Crystal record: Sr2Y2O2S3 (C2/m)

Sr2Y2O2S3 was modelled from Sr2Bi2O2S3 (C2/m; itself a constructed crystal) by replacing Bi by Y.

How was it computed?
We optimised the atoms and lattice with plane-wave r2SCAN in VASP, keeping the symmetry. We then ran the hybrid HSE06 (VASP) on the result. For comparison we relaxed it with PBEsol (VASP).

Computing times, on virtual CPUs of a shared Intel Xeon server
Method | k-points | One run
r2SCAN (VASP) | 7×7×7 | 3.9 min on 6 CPUs
PBEsol (VASP) | 7×7×7 | 2.6 min on 4 CPUs
mBJ (VASP) | 7×7×7 | 10 min on 2 CPUs
HSE06 (VASP) | 4×4×4 | 18 min on 16 CPUs
One run is the wall time to compute the 9-atom cell from scratch, at fixed geometry with those k-points, plus any analysis of its bands, orbitals and charges, which differs between methods.

The formation energy's elemental references include the S8 molecule.

Where are the atoms?
The crystal is monoclinic (C2/m). Its primitive cell in JSON:
{"lattice_angstrom": [[0.0, -3.971, 0.0], [-6.4847, 1.9855, 0.2048], [-0.8849, 1.9855, -7.8265]], "species": ["O", "O", "S", "S", "S", "Sr", "Sr", "Y", "Y"], "fractional": [[0.701, 0.0571, 0.3448], [0.299, 0.9429, 0.6552], [0.0, 0.0, 0.0], [0.6329, 0.483, 0.7828], [0.3671, 0.517, 0.2172], [0.902, 0.1726, 0.6314], [0.098, 0.8274, 0.3686], [0.6914, 0.2559, 0.1268], [0.3086, 0.7441, 0.8732]]}

Sr has 3 O at 2.44 to 2.48 and 3 S at 3.03 to 3.13 Å; Y has 1 O at 2.06 and 5 S at 2.74 to 2.98 Å.

What does the calculation predict?
Band gap (eV): r2SCAN gives 2.70, HSE06 gives 3.30, PBEsol gives 2.13
Formation energy (eV/atom): r2SCAN gives −2.889, PBEsol gives −2.635
Volume per atom (Å³): r2SCAN gives 22.47, PBEsol gives 21.78

In r2SCAN the gap is indirect; the valence edge is mainly S p; the conduction edge is mainly Y d.

What is known of its stability?
At 0 K, the machine-learned potential MACE-MPA-0 finds no imaginary vibration in a supercell of 36 atoms.